Relaxed structures from a DFT study of Ru(acac)3 adsorbed on bare Mo(110)

They can include metastable forms and reference structures, such as a clean host or a free molecule. Learned potentials proposed many of the starting structures, and made any amorphous part.

A slab (C15H21Mo88O6Ru), relaxed in r2SCAN+rVV10 with the first 44 atoms held:
131
Lattice="12.9631 0 0 -6.1003 11.8623 0 0 0 31" pbc="T T F"
Mo 6.482 0 5
Mo 9.15 0.539 5
Mo 11.819 1.078 5
Mo 1.525 1.618 5
Mo 4.194 2.157 5
Mo 6.863 2.696 5
Mo 9.532 3.235 5
Mo -0.762 3.774 5
Mo 1.906 4.314 5
Mo 4.575 4.853 5
Mo 7.244 5.392 5
Mo -3.05 5.931 5
Mo -0.381 6.47 5
Mo 2.288 7.01 5
Mo 4.957 7.549 5
Mo 7.625 8.088 5
Mo -2.669 8.627 5
Mo 0 9.166 5
Mo 2.669 9.706 5
Mo 5.338 10.245 5
Mo -4.957 10.784 5
Mo -2.288 11.323 5
Mo 0 0 7.223
Mo 2.669 0.539 7.223
Mo 5.338 1.078 7.223
Mo 8.007 1.618 7.223
Mo 10.676 2.157 7.223
Mo 0.381 2.696 7.223
Mo 3.05 3.235 7.223
Mo 5.719 3.774 7.223
Mo 8.388 4.314 7.223
Mo -1.906 4.853 7.223
Mo 0.763 5.392 7.223
Mo 3.431 5.931 7.223
Mo 6.1 6.47 7.223
Mo 8.769 7.01 7.223
Mo -1.525 7.549 7.223
Mo 1.144 8.088 7.223
Mo 3.813 8.627 7.223
Mo 6.482 9.166 7.223
Mo -3.813 9.706 7.223
Mo -1.144 10.245 7.223
Mo 1.525 10.784 7.223
Mo 4.194 11.323 7.223
Mo 9.181 0.516 9.432
Mo 4.222 2.148 9.447
Mo 9.555 3.202 9.41
Mo -0.77 3.792 9.432
Mo -0.403 6.491 9.417
Mo 11.843 1.087 9.469
Mo 1.519 1.621 9.459
Mo 6.884 2.694 9.465
Mo 1.91 4.322 9.461
Mo 4.573 4.873 9.466
Mo 7.221 5.391 9.485
Mo 9.897 5.92 9.465
Mo 2.263 7.014 9.459
Mo 4.942 7.541 9.481
Mo 7.614 8.077 9.479
Mo -2.674 8.632 9.455
Mo -0.008 9.181 9.457
Mo 2.67 9.699 9.46
Mo 5.343 10.242 9.457
Mo -4.951 10.785 9.459
Mo -2.284 11.339 9.475
Mo 0.4 11.852 9.453
Mo 3.066 3.2 11.546
Mo 2.638 0.522 11.596
Mo 7.973 1.593 11.637
Mo 10.735 2.147 11.555
Mo 5.69 3.771 11.635
Mo -1.935 4.876 11.568
Mo 0.702 5.414 11.626
Mo 8.802 7.1 11.576
Mo -1.526 7.576 11.57
Mo 1.124 8.134 11.587
Mo 3.804 8.617 11.579
Mo 6.476 9.165 11.607
Mo -3.813 9.729 11.616
Mo -1.139 10.284 11.604
Mo 1.52 10.763 11.595
Mo 4.19 11.322 11.574
Mo -6.088 11.842 11.596
Mo 5.344 1.095 11.687
Mo 0.352 2.73 11.736
Mo 8.545 4.211 11.695
Mo 3.371 5.981 11.754
Mo 6.108 6.538 11.754
O 6.927 4.84 12.943
O 5.546 2.483 13.38
O 2.732 2.699 13.536
C 6.822 1.939 13.664
C 7.977 2.853 13.696
Ru 4.078 4.24 13.749
C 7.96 4.31 13.731
O 2.715 5.691 13.709
C 1.354 2.842 13.777
C 0.764 4.163 13.809
C 1.324 5.506 13.759
O 5.19 6.004 14.109
H 8.803 2.452 14.279
H -0.21 4.155 14.29
H 1.19 0.836 14.534
H 1.04 7.524 14.455
H 5.973 0.184 14.576
H 8.541 6.181 14.573
H 5.054 8.66 14.595
H -0.36 6.472 14.706
C 0.73 6.509 14.724
H 6.682 8.025 14.699
C 6.745 0.929 14.782
C 0.877 1.847 14.808
H 7.698 0.409 14.89
H -0.212 1.856 14.883
C 8.395 5.142 14.886
C 5.145 6.636 15.227
C 5.71 8.02 15.201
H 9.344 4.769 15.272
H 6.501 1.433 15.726
H 7.652 5.118 15.694
H 1.086 6.309 15.744
H 1.31 2.093 15.786
O 3.761 3.998 15.794
H 5.803 8.449 16.197
C 4.634 6.132 16.425
C 4.023 4.888 16.659
H 4.727 6.783 17.283
H 2.527 4.369 18.08
C 3.606 4.539 18.062
H 4.08 3.6 18.353
H 3.862 5.314 18.781

A slab (C15H21Mo88O6Ru, net moment 1 μB), relaxed in r2SCAN+rVV10 with the first 44 atoms held:
131
Lattice="12.9631 0 0 -6.1003 11.8623 0 0 0 31" pbc="T T F"
Mo 6.482 0 5
Mo 9.15 0.539 5
Mo 11.819 1.078 5
Mo 1.525 1.618 5
Mo 4.194 2.157 5
Mo 6.863 2.696 5
Mo 9.532 3.235 5
Mo -0.762 3.774 5
Mo 1.906 4.314 5
Mo 4.575 4.853 5
Mo 7.244 5.392 5
Mo -3.05 5.931 5
Mo -0.381 6.47 5
Mo 2.288 7.01 5
Mo 4.957 7.549 5
Mo 7.625 8.088 5
Mo -2.669 8.627 5
Mo 0 9.166 5
Mo 2.669 9.706 5
Mo 5.338 10.245 5
Mo -4.957 10.784 5
Mo -2.288 11.323 5
Mo 0 0 7.223
Mo 2.669 0.539 7.223
Mo 5.338 1.078 7.223
Mo 8.007 1.618 7.223
Mo 10.676 2.157 7.223
Mo 0.381 2.696 7.223
Mo 3.05 3.235 7.223
Mo 5.719 3.774 7.223
Mo 8.388 4.314 7.223
Mo -1.906 4.853 7.223
Mo 0.763 5.392 7.223
Mo 3.431 5.931 7.223
Mo 6.1 6.47 7.223
Mo 8.769 7.01 7.223
Mo -1.525 7.549 7.223
Mo 1.144 8.088 7.223
Mo 3.813 8.627 7.223
Mo 6.482 9.166 7.223
Mo -3.813 9.706 7.223
Mo -1.144 10.245 7.223
Mo 1.525 10.784 7.223
Mo 4.194 11.323 7.223
Mo 9.163 0.506 9.424
Mo 9.902 5.928 9.439
Mo -0.394 6.477 9.428
Mo 7.621 8.089 9.446
Mo -2.671 8.626 9.443
Mo -0.024 9.164 9.424
Mo 5.337 10.249 9.445
Mo -4.957 10.791 9.44
Mo 0.406 11.832 9.436
Mo 11.811 1.089 9.451
Mo 1.523 1.623 9.459
Mo 4.192 2.15 9.486
Mo 6.864 2.66 9.47
Mo 9.508 3.21 9.471
Mo -0.763 3.784 9.452
Mo 1.925 4.316 9.493
Mo 4.582 4.863 9.484
Mo 7.242 5.375 9.459
Mo 2.275 6.997 9.493
Mo 4.945 7.543 9.484
Mo 2.656 9.678 9.48
Mo -2.288 11.332 9.454
Mo 12.951 0.002 11.589
Mo 2.618 0.511 11.62
Mo 10.643 2.153 11.598
Mo 0.318 2.626 11.59
Mo 5.691 3.821 11.624
Mo 8.393 4.378 11.621
Mo -1.938 4.83 11.586
Mo 8.781 7.014 11.571
Mo -1.551 7.531 11.563
Mo 3.852 8.657 11.615
Mo 6.481 9.235 11.594
Mo -3.794 9.708 11.573
Mo -1.157 10.239 11.575
Mo 1.514 10.777 11.562
Mo 4.169 11.353 11.574
Mo 5.306 0.972 11.682
Mo 7.957 1.569 11.699
Mo 2.97 3.144 11.692
Mo 0.648 5.395 11.698
Mo 6.153 6.558 11.729
Mo 1.071 8.061 11.672
Mo 3.506 5.966 11.776
O 2.383 4.813 13.123
O 4.555 3.171 13.302
O 7.203 3.817 13.269
O 3.206 7.498 13.266
C 4.99 1.867 13.695
C 7.553 2.508 13.674
Ru 5.223 5.154 13.72
C 1.909 7.793 13.716
C 6.416 1.597 13.768
C 1.218 5.245 13.767
C 1.006 6.67 13.844
O 6.025 6.979 13.893
H 5.94 9.622 14.015
H 7.603 9.026 14.234
H 6.628 0.7 14.343
H 0.677 3.278 14.409
H 0.097 6.91 14.389
H 3.05 1.332 14.453
H 2.443 9.73 14.463
H 9.41 3.106 14.562
C 6.617 9.086 14.714
C 4.1 1.29 14.763
C 8.53 2.512 14.82
C 0.695 4.302 14.8
C 1.891 8.845 14.792
C 6.083 7.724 14.95
H 4.356 0.248 14.955
H 8.857 1.495 15.044
H 0.865 9.142 15.015
H -0.322 4.573 15.082
H 6.691 9.684 15.621
H 4.206 1.864 15.693
H 8.064 2.941 15.717
H 1.334 4.316 15.693
H 2.359 8.463 15.71
O 4.961 5.065 15.775
C 5.677 7.3 16.212
C 5.166 6.039 16.568
H 5.784 8.024 17.008
C 4.811 5.776 18.003
H 3.755 5.501 18.066
H 5.384 4.919 18.364
H 4.999 6.633 18.646

A slab (C15H21Mo88O6Ru), relaxed in rev-vdW-DF2 with the first 44 atoms held:
131
Lattice="12.98 0 0 -6.1082 11.8777 0 0 0 31.0403" pbc="T T F"
Mo 6.49 0 5.006
Mo 9.162 0.54 5.006
Mo 11.834 1.079 5.006
Mo 1.527 1.62 5.006
Mo 4.199 2.16 5.006
Mo 6.872 2.7 5.006
Mo 9.544 3.239 5.006
Mo -0.763 3.779 5.006
Mo 1.909 4.32 5.006
Mo 4.581 4.859 5.006
Mo 7.253 5.399 5.006
Mo -3.054 5.939 5.006
Mo -0.382 6.478 5.006
Mo 2.291 7.019 5.006
Mo 4.963 7.559 5.006
Mo 7.635 8.098 5.006
Mo -2.673 8.638 5.006
Mo 0 9.178 5.006
Mo 2.673 9.719 5.006
Mo 5.345 10.258 5.006
Mo -4.963 10.798 5.006
Mo -2.291 11.338 5.006
Mo 0 0 7.232
Mo 2.672 0.54 7.232
Mo 5.345 1.079 7.232
Mo 8.017 1.62 7.232
Mo 10.69 2.16 7.232
Mo 0.381 2.7 7.232
Mo 3.054 3.239 7.232
Mo 5.726 3.779 7.232
Mo 8.399 4.32 7.232
Mo -1.909 4.859 7.232
Mo 0.764 5.399 7.232
Mo 3.435 5.939 7.232
Mo 6.108 6.478 7.232
Mo 8.78 7.019 7.232
Mo -1.527 7.559 7.232
Mo 1.145 8.098 7.232
Mo 3.818 8.638 7.232
Mo 6.49 9.178 7.232
Mo -3.818 9.719 7.232
Mo -1.146 10.258 7.232
Mo 1.527 10.798 7.232
Mo 4.199 11.338 7.232
Mo 9.19 0.519 9.447
Mo 9.562 3.207 9.425
Mo -0.771 3.798 9.441
Mo -0.4 6.5 9.429
Mo 6.511 -0.001 9.475
Mo 11.855 1.087 9.48
Mo 1.519 1.625 9.469
Mo 4.227 2.155 9.457
Mo 6.893 2.703 9.481
Mo 1.911 4.332 9.475
Mo 4.574 4.876 9.473
Mo 7.23 5.396 9.493
Mo 9.913 5.929 9.473
Mo 2.27 7.02 9.481
Mo 4.949 7.549 9.488
Mo 7.63 8.095 9.481
Mo -2.672 8.645 9.462
Mo -0.004 9.194 9.468
Mo 2.673 9.713 9.474
Mo 5.348 10.254 9.468
Mo -4.956 10.798 9.467
Mo -2.288 11.35 9.48
Mo 2.638 0.527 11.615
Mo 10.736 2.151 11.572
Mo 3.066 3.207 11.555
Mo -1.931 4.884 11.578
Mo 0.701 5.411 11.648
Mo 8.837 7.113 11.586
Mo -1.516 7.588 11.588
Mo 1.138 8.136 11.602
Mo 3.822 8.614 11.6
Mo 6.495 9.176 11.622
Mo -3.81 9.747 11.63
Mo -1.136 10.291 11.619
Mo 1.529 10.777 11.614
Mo 4.192 11.332 11.593
Mo 6.876 11.852 11.606
Mo 5.318 1.087 11.664
Mo 7.986 1.607 11.67
Mo 0.334 2.719 11.737
Mo 5.693 3.777 11.673
Mo 8.539 4.251 11.701
Mo 6.16 6.535 11.702
Mo 3.402 5.966 11.8
O 6.911 4.884 12.975
O 5.59 2.452 13.386
O 2.688 2.618 13.516
C 6.893 1.955 13.704
O 2.703 5.629 13.735
C 1.307 2.781 13.789
C 8.004 2.912 13.756
C 0.731 4.116 13.815
Ru 4.055 4.15 13.815
C 7.961 4.368 13.759
C 1.305 5.46 13.793
H 8.856 2.537 14.335
H -0.252 4.113 14.298
O 5.156 5.83 14.356
H 8.565 6.272 14.541
H 1.041 7.478 14.527
H 6.1 0.142 14.572
H 1.126 0.77 14.557
C 6.826 0.933 14.815
C 0.835 1.795 14.835
H -0.38 6.428 14.756
C 0.719 6.454 14.778
H -0.26 1.823 14.935
C 8.443 5.229 14.88
H 4.935 8.485 14.906
H 7.808 0.46 14.962
H 6.582 7.861 15.011
H 9.421 4.87 15.229
C 5.04 6.436 15.485
C 5.598 7.833 15.504
H 7.736 5.213 15.73
H 6.515 1.418 15.759
H 1.296 2.037 15.811
O 3.643 3.797 15.84
H 1.07 6.228 15.803
H 5.677 8.238 16.52
C 4.458 5.902 16.645
C 3.848 4.642 16.78
H 4.499 6.525 17.538
H 2.27 4.01 18.083
C 3.352 4.202 18.136
H 3.833 3.251 18.408
H 3.551 4.945 18.916

A slab (C15H21Mo88O6Ru), relaxed in vdW-DF2 with the first 44 atoms held:
131
Lattice="13.3105 0 0 -6.2638 12.1802 0 0 0 31.8308" pbc="T T F"
Mo 6.656 0 5.134
Mo 9.395 0.553 5.134
Mo 12.136 1.107 5.134
Mo 1.566 1.661 5.134
Mo 4.306 2.215 5.134
Mo 7.047 2.768 5.134
Mo 9.787 3.322 5.134
Mo -0.782 3.875 5.134
Mo 1.957 4.43 5.134
Mo 4.698 4.983 5.134
Mo 7.438 5.536 5.134
Mo -3.132 6.09 5.134
Mo -0.391 6.643 5.134
Mo 2.349 7.198 5.134
Mo 5.09 7.751 5.134
Mo 7.829 8.305 5.134
Mo -2.741 8.858 5.134
Mo 0 9.412 5.134
Mo 2.74 9.966 5.134
Mo 5.481 10.52 5.134
Mo -5.09 11.073 5.134
Mo -2.349 11.626 5.134
Mo 0 0 7.417
Mo 2.74 0.553 7.417
Mo 5.481 1.107 7.417
Mo 8.222 1.661 7.417
Mo 10.962 2.215 7.417
Mo 0.391 2.768 7.417
Mo 3.132 3.322 7.417
Mo 5.872 3.875 7.417
Mo 8.613 4.43 7.417
Mo -1.957 4.983 7.417
Mo 0.783 5.536 7.417
Mo 3.523 6.09 7.417
Mo 6.264 6.643 7.417
Mo 9.004 7.198 7.417
Mo -1.566 7.751 7.417
Mo 1.175 8.305 7.417
Mo 3.915 8.858 7.417
Mo 6.656 9.412 7.417
Mo -3.915 9.966 7.417
Mo -1.175 10.52 7.417
Mo 1.566 11.073 7.417
Mo 4.306 11.626 7.417
Mo 6.664 -0.001 9.718
Mo 9.401 0.547 9.722
Mo 12.157 1.11 9.715
Mo 1.558 1.667 9.71
Mo 4.34 2.218 9.701
Mo 7.072 2.784 9.724
Mo 9.811 3.305 9.66
Mo -0.787 3.895 9.694
Mo 1.963 4.441 9.734
Mo 4.694 4.992 9.736
Mo 7.405 5.531 9.734
Mo 10.162 6.075 9.719
Mo -0.41 6.66 9.677
Mo 2.33 7.193 9.724
Mo 5.071 7.735 9.732
Mo 7.825 8.302 9.717
Mo -2.739 8.866 9.701
Mo -0.001 9.43 9.711
Mo 2.744 9.963 9.714
Mo 5.478 10.514 9.712
Mo -5.084 11.07 9.709
Mo -2.347 11.637 9.729
Mo 3.145 3.275 11.847
Mo 2.71 0.523 11.895
Mo 5.48 1.104 11.929
Mo 8.281 1.641 11.874
Mo 11.006 2.209 11.876
Mo -1.982 4.999 11.867
Mo 9.074 7.297 11.869
Mo -1.553 7.788 11.883
Mo 1.167 8.351 11.882
Mo 3.914 8.829 11.9
Mo 6.655 9.392 11.908
Mo -3.909 9.987 11.926
Mo -1.166 10.543 11.916
Mo 1.58 11.05 11.911
Mo 4.326 11.605 11.904
Mo 7.054 12.156 11.906
Mo 0.315 2.768 12.018
Mo 5.855 3.822 12.022
Mo 8.719 4.356 12.014
Mo 0.699 5.564 11.963
Mo 6.313 6.693 11.976
Mo 3.474 6.131 12.115
O 7.111 5.013 13.315
O 2.668 2.712 13.847
O 5.675 2.598 13.887
O 2.709 5.748 14.079
C 1.291 2.897 14.191
Ru 4.108 4.231 14.194
C 8.133 4.485 14.197
C 1.304 5.556 14.224
C 0.759 4.226 14.335
H 8.925 6.479 14.59
C 6.729 2.39 14.773
H -0.23 4.223 14.783
H 1.081 0.844 14.871
C 7.818 3.208 14.852
O 5.273 5.888 14.878
H 1.025 7.614 14.868
H 6.319 0.297 15.1
C 8.725 5.543 15.121
C 0.834 1.853 15.21
H -0.355 6.561 15.215
C 0.735 6.607 15.181
H -0.245 1.907 15.369
H 9.674 5.187 15.529
H 8.573 2.909 15.573
H 5.083 8.522 15.554
C 6.494 1.209 15.681
H 6.712 7.878 15.688
H 8.047 5.76 15.957
C 5.142 6.438 16.038
C 5.716 7.843 16.135
H 1.346 2.029 16.165
H 1.132 6.443 16.192
H 7.342 1.047 16.347
H 5.596 1.388 16.283
O 3.682 3.799 16.278
C 4.535 5.862 17.173
H 5.764 8.199 17.164
C 3.905 4.603 17.257
H 4.58 6.442 18.085
H 2.342 3.892 18.549
C 3.413 4.105 18.609
H 3.916 3.166 18.852
H 3.594 4.824 19.407

A slab (C15H21Mo88O6Ru), relaxed in rev-vdW-DF2 with the first 44 atoms held:
131
Lattice="12.98 0 0 -6.1082 11.8777 0 0 0 31.0403" pbc="T T F"
Mo 6.49 0 5.006
Mo 9.162 0.54 5.006
Mo 11.834 1.079 5.006
Mo 1.527 1.62 5.006
Mo 4.199 2.16 5.006
Mo 6.872 2.7 5.006
Mo 9.544 3.239 5.006
Mo -0.763 3.779 5.006
Mo 1.909 4.32 5.006
Mo 4.581 4.859 5.006
Mo 7.253 5.399 5.006
Mo -3.054 5.939 5.006
Mo -0.382 6.478 5.006
Mo 2.291 7.019 5.006
Mo 4.963 7.559 5.006
Mo 7.635 8.098 5.006
Mo -2.673 8.638 5.006
Mo 0 9.178 5.006
Mo 2.673 9.719 5.006
Mo 5.345 10.258 5.006
Mo -4.963 10.798 5.006
Mo -2.291 11.338 5.006
Mo 0 0 7.232
Mo 2.672 0.54 7.232
Mo 5.345 1.079 7.232
Mo 8.017 1.62 7.232
Mo 10.69 2.16 7.232
Mo 0.381 2.7 7.232
Mo 3.054 3.239 7.232
Mo 5.726 3.779 7.232
Mo 8.399 4.32 7.232
Mo -1.909 4.859 7.232
Mo 0.764 5.399 7.232
Mo 3.435 5.939 7.232
Mo 6.108 6.478 7.232
Mo 8.78 7.019 7.232
Mo -1.527 7.559 7.232
Mo 1.145 8.098 7.232
Mo 3.818 8.638 7.232
Mo 6.49 9.178 7.232
Mo -3.818 9.719 7.232
Mo -1.146 10.258 7.232
Mo 1.527 10.798 7.232
Mo 4.199 11.338 7.232
Mo 9.171 0.518 9.446
Mo 9.922 5.944 9.442
Mo -0.389 6.492 9.439
Mo 5.345 10.267 9.448
Mo -4.964 10.799 9.447
Mo 11.825 1.09 9.454
Mo 1.524 1.621 9.469
Mo 4.2 2.153 9.495
Mo 6.859 2.679 9.45
Mo 9.513 3.221 9.48
Mo -0.76 3.788 9.458
Mo 1.931 4.322 9.495
Mo 4.584 4.868 9.524
Mo 7.24 5.386 9.476
Mo 2.28 7.003 9.476
Mo 4.948 7.542 9.497
Mo 7.624 8.094 9.463
Mo -2.676 8.634 9.46
Mo -0.021 9.178 9.45
Mo 2.658 9.692 9.496
Mo -2.292 11.344 9.463
Mo 0.41 11.857 9.463
Mo 2.614 0.484 11.637
Mo 10.668 2.134 11.597
Mo 0.323 2.62 11.604
Mo 8.485 4.38 11.595
Mo -1.935 4.836 11.61
Mo 8.793 7.018 11.602
Mo -1.55 7.537 11.571
Mo 3.854 8.715 11.597
Mo 6.487 9.253 11.6
Mo -3.798 9.716 11.591
Mo -1.152 10.233 11.613
Mo 1.515 10.788 11.579
Mo 4.168 11.368 11.606
Mo 6.851 11.873 11.598
Mo 5.26 0.951 11.684
Mo 7.951 1.597 11.733
Mo 2.988 3.149 11.678
Mo 5.73 3.818 11.697
Mo 0.627 5.374 11.685
Mo 1.101 8.056 11.729
Mo 3.475 5.958 11.828
Mo 6.153 6.548 11.775
O 7.377 3.332 13.057
O 2.314 4.797 13.14
O 2.925 7.571 13.141
O 4.548 3.17 13.332
Ru 5.12 5.207 13.694
C 4.873 1.844 13.768
C 7.504 2.136 13.797
C 1.132 5.186 13.792
C 1.706 7.767 13.816
C 6.242 1.432 13.918
C 0.874 6.598 13.931
O 5.911 7.016 13.919
H 6.017 9.691 14.055
H 2.829 1.406 14.342
H 0.601 3.171 14.34
H 7.611 8.97 14.425
H 6.335 0.491 14.47
H -0.054 6.791 14.481
H 2.229 9.733 14.504
H 9.429 2.644 14.603
C 3.853 1.32 14.75
C 0.614 4.185 14.78
C 6.583 9.093 14.812
C 8.484 2.187 14.934
C 1.735 8.824 14.883
H 4.041 0.263 14.979
C 5.931 7.767 14.988
H -0.413 4.436 15.079
H 0.709 9.084 15.181
H 8.7 1.168 15.287
H 3.897 1.908 15.687
H 1.26 4.158 15.679
O 4.644 5.144 15.699
H 6.609 9.678 15.74
H 8.077 2.775 15.778
H 2.286 8.467 15.774
C 5.382 7.366 16.21
C 4.786 6.127 16.516
H 5.45 8.091 17.02
H 3.163 5.702 17.845
C 4.248 5.884 17.903
H 4.704 4.974 18.321
H 4.434 6.726 18.58

A slab (C15H21Mo88O6Ru), relaxed in vdW-DF2 with the first 44 atoms held:
131
Lattice="13.3105 0 0 -6.2638 12.1802 0 0 0 31.8308" pbc="T T F"
Mo 6.656 0 5.134
Mo 9.395 0.553 5.134
Mo 12.136 1.107 5.134
Mo 1.566 1.661 5.134
Mo 4.306 2.215 5.134
Mo 7.047 2.768 5.134
Mo 9.787 3.322 5.134
Mo -0.782 3.875 5.134
Mo 1.957 4.43 5.134
Mo 4.698 4.983 5.134
Mo 7.438 5.536 5.134
Mo -3.132 6.09 5.134
Mo -0.391 6.643 5.134
Mo 2.349 7.198 5.134
Mo 5.09 7.751 5.134
Mo 7.829 8.305 5.134
Mo -2.741 8.858 5.134
Mo 0 9.412 5.134
Mo 2.74 9.966 5.134
Mo 5.481 10.52 5.134
Mo -5.09 11.073 5.134
Mo -2.349 11.626 5.134
Mo 0 0 7.417
Mo 2.74 0.553 7.417
Mo 5.481 1.107 7.417
Mo 8.222 1.661 7.417
Mo 10.962 2.215 7.417
Mo 0.391 2.768 7.417
Mo 3.132 3.322 7.417
Mo 5.872 3.875 7.417
Mo 8.613 4.43 7.417
Mo -1.957 4.983 7.417
Mo 0.783 5.536 7.417
Mo 3.523 6.09 7.417
Mo 6.264 6.643 7.417
Mo 9.004 7.198 7.417
Mo -1.566 7.751 7.417
Mo 1.175 8.305 7.417
Mo 3.915 8.858 7.417
Mo 6.656 9.412 7.417
Mo -3.915 9.966 7.417
Mo -1.175 10.52 7.417
Mo 1.566 11.073 7.417
Mo 4.306 11.626 7.417
Mo 9.415 0.53 9.67
Mo 12.127 1.116 9.69
Mo 1.562 1.659 9.702
Mo 7.037 2.755 9.707
Mo 9.755 3.311 9.727
Mo -0.777 3.888 9.699
Mo 1.978 4.436 9.75
Mo 7.423 5.524 9.734
Mo 10.174 6.095 9.687
Mo -0.396 6.657 9.694
Mo 2.334 7.177 9.726
Mo 5.072 7.734 9.739
Mo 7.82 8.298 9.698
Mo -2.743 8.853 9.703
Mo -0.023 9.415 9.693
Mo 2.725 9.938 9.743
Mo 5.488 10.523 9.684
Mo -5.091 11.071 9.685
Mo -2.351 11.629 9.694
Mo 0.413 12.176 9.737
Mo 4.311 2.207 9.753
Mo 4.702 4.992 9.778
Mo 2.685 0.501 11.907
Mo 10.933 2.176 11.89
Mo 0.336 2.678 11.878
Mo 8.707 4.493 11.908
Mo -1.977 4.966 11.905
Mo 9.022 7.19 11.888
Mo -1.578 7.737 11.87
Mo 3.965 8.952 11.892
Mo 6.649 9.476 11.873
Mo -3.896 9.965 11.889
Mo -1.188 10.492 11.909
Mo 1.561 11.074 11.878
Mo 4.284 11.652 11.89
Mo 7.022 12.168 11.896
Mo 5.373 0.96 11.955
Mo 8.22 1.623 12.021
Mo 3.056 3.21 11.98
Mo 5.869 3.934 12.019
Mo 0.627 5.501 12.005
Mo 1.103 8.282 12.025
Mo 3.582 6.12 12.126
Mo 6.313 6.71 12.071
O 7.561 3.326 13.361
O 2.97 7.78 13.447
O 2.347 4.95 13.456
O 4.668 3.288 13.731
C 7.605 2.103 14.133
Ru 5.267 5.376 14.072
C 1.244 5.367 14.236
C 1.778 7.935 14.21
C 4.995 2.089 14.399
O 6.104 7.226 14.379
C 6.282 1.591 14.504
C 1.05 6.744 14.522
H 0.622 3.34 14.695
H 6.375 9.875 14.748
H 2.917 1.577 14.777
H 2.221 9.975 14.791
H 9.597 2.495 14.902
H 7.92 9.08 15.048
H 6.346 0.678 15.091
C 0.732 4.309 15.192
H 0.19 6.925 15.16
C 1.842 9.054 15.238
C 3.878 1.597 15.296
C 8.628 2.151 15.265
C 6.906 9.208 15.44
C 6.205 7.874 15.516
H -0.24 4.594 15.597
H 0.847 9.25 15.643
H 4.091 0.596 15.674
H 8.76 1.152 15.688
H 1.441 4.182 16.022
H 3.786 2.287 16.144
H 8.291 2.827 16.063
H 2.51 8.773 16.065
O 4.877 5.22 16.152
H 6.958 9.692 16.415
C 5.717 7.396 16.743
C 5.107 6.151 17.017
H 5.857 8.056 17.587
H 3.599 5.619 18.448
C 4.672 5.828 18.437
H 5.181 4.922 18.776
H 4.884 6.639 19.133
